Relaxed structures: Zn0.6875Cd0.3125Se/Zn0.5Mg0.5S on GaAs(001)

Each layer is strained to the substrate's lattice, and an alloy is one quasirandom cell.

A superlattice of the two layers (Cd6Mg12S24Se24Zn30), relaxed in r2SCAN:
96
Lattice="7.9917 0 0 0 7.9917 0 0 0 33.8727" pbc="T T T"
Zn 0.013 0.008 0.756
Cd 3.997 0 0.79
Zn 0.011 3.984 0.798
Zn 3.985 3.982 0.773
Se 2.003 3.985 2.233
Se 5.99 4.005 2.228
Se 1.881 0 2.3
Se 6.121 7.979 2.302
Zn 1.965 2.006 3.675
Zn 6.029 2.011 3.668
Zn 1.964 5.976 3.674
Zn 6.033 5.979 3.715
Se 3.995 1.908 5.022
Se 0.004 2.012 5.141
Se 3.979 6.091 5.056
Se 0.027 5.976 5.181
Zn 0.026 0.02 6.587
Zn 3.969 0.024 6.579
Zn 0.026 3.972 6.596
Cd 3.954 3.985 6.61
Se 5.991 0.002 7.962
Se 1.998 0.107 8.075
Se 6.106 3.996 8.067
Se 1.871 3.891 8.184
Zn 1.956 1.98 9.704
Cd 6.04 1.971 9.709
Cd 1.953 6.023 9.693
Cd 6.051 6.023 9.7
Se 3.891 2.101 11.199
Se 0.106 1.971 11.343
Se 4.001 5.885 11.31
Se 0.007 6.013 11.456
Zn 0.027 0.025 12.838
Cd 3.986 0.029 12.792
Zn 0.022 3.967 12.799
Zn 3.972 3.967 12.804
Se 6 3.972 14.223
Se 6.093 0.014 14.331
Se 1.991 3.991 14.264
Se 1.911 7.991 14.369
Zn 1.973 2.019 15.724
Zn 6.021 2.019 15.718
Zn 1.972 5.97 15.734
Zn 6.021 5.969 15.688
Se 3.995 2.01 17.093
Se 4.008 5.979 17.098
Se 0.005 1.986 17.173
Se 7.981 6.011 17.18
Zn 0.011 0.014 18.625
Mg 3.992 0.008 18.638
Mg 0.002 3.989 18.721
Mg 3.991 3.986 18.677
S 6.062 0.05 19.968
S 1.932 7.986 20.001
S 2.006 4 20.103
S 5.983 3.957 20.082
Zn 1.974 1.966 21.327
Zn 6.019 1.967 21.331
Zn 1.974 6.024 21.344
Mg 6.017 6.034 21.371
S 3.992 1.928 22.566
S 0.005 1.995 22.633
S 3.926 6.057 22.644
S 0.072 5.996 22.708
Zn 0.027 0.026 23.938
Zn 3.969 0.025 23.928
Zn 0.026 3.97 23.948
Mg 3.967 3.967 23.93
S 5.992 -0.001 25.164
S 1.999 0.065 25.236
S 6.048 3.995 25.235
S 1.937 3.936 25.309
Zn 1.975 1.97 26.606
Mg 6.013 1.969 26.594
Mg 1.976 6.024 26.614
Mg 6.012 6.021 26.605
S 3.937 1.989 27.91
S 0.059 1.916 27.967
S 3.995 6.004 27.981
S 7.99 6.072 28.038
Mg 0.024 3.971 29.303
Mg 3.968 3.972 29.337
Zn 0.025 0.026 29.379
Mg 3.968 0.026 29.362
S 6.047 0.07 30.685
S 6.012 3.937 30.661
S 1.973 3.991 30.737
S 1.94 0.002 30.762
Zn 1.965 2.017 32.031
Zn 6.024 2.022 32.007
Zn 1.965 5.971 32.028
Mg 6.033 5.98 31.996
S 4.001 2.097 33.241
S 3.95 5.88 33.268
S 7.985 2.007 33.351
S 0.052 5.983 33.389
